Relaxed point defects in GeSi7 (I-42m)

Each is one defect in a periodic cell, named by the atoms that it adds and removes. Nearby atoms may have rearranged, and its site needn't be the most stable one. Unless it was free, the lattice is the bulk crystal's, which may come from another functional.

One interstitial Ge atom (Ge7Si42, charge +2), relaxed in r2SCAN:
49
Lattice="2.7344 -8.2031 -5.4682 2.7344 8.2031 -5.4682 8.2031 -2.7344 5.4682" pbc="T T T"
Si 5.471 -2.743 -8.199
Si 8.151 0.006 -8.192
Si 5.455 2.725 -8.207
Si 4.135 -4.112 -6.828
Si 6.8 -1.355 -6.83
Si 4.12 1.35 -6.844
Si 5.463 -5.472 -5.464
Ge 2.748 -2.73 -5.473
Ge 8.198 -2.727 -5.463
Si 5.462 0.007 -5.472
Si 5.405 5.415 -5.54
Si 10.93 0.008 -5.413
Ge 8.113 2.799 -5.405
Ge 2.808 8.129 -5.4
Si 4.126 -6.797 -4.073
Si 6.801 -4.111 -4.099
Si 12.284 -4.126 -4.053
Si 9.572 -1.355 -4.068
Si 4.127 -1.344 -4.094
Si 6.786 1.338 -4.063
Si 4.103 4.115 -4.087
Ge 8.212 -8.198 -2.759
Si 8.209 -5.41 -2.739
Si 5.464 -2.732 -2.748
Si 10.941 -2.724 -2.734
Si 2.74 -0.006 -2.75
Si 8.202 0.014 -2.742
Si 5.451 2.742 -2.74
Si 8.202 5.428 -2.739
Si 4.071 -4.078 -1.41
Si 9.576 -4.071 -1.367
Si 1.386 -1.39 -1.416
Si 6.886 -1.412 -1.417
Si 4.048 1.417 -1.403
Si 9.572 1.38 -1.408
Si 6.825 4.091 -1.382
Si 9.621 -9.621 -1.298
Si 6.782 -6.778 -1.302
Ge 5.489 0.014 -0.111
Si 8.278 2.801 -0.079
Si 8.207 -2.737 -0.013
Ge 10.936 0.003 -0.011
Si 4.016 -1.44 1.301
Si 6.944 1.461 1.305
Si 9.575 -6.835 1.382
Si 6.869 -4.078 1.37
Si 9.567 -1.405 1.363
Si 8.204 -5.472 2.708
Si 8.272 -0.014 2.732
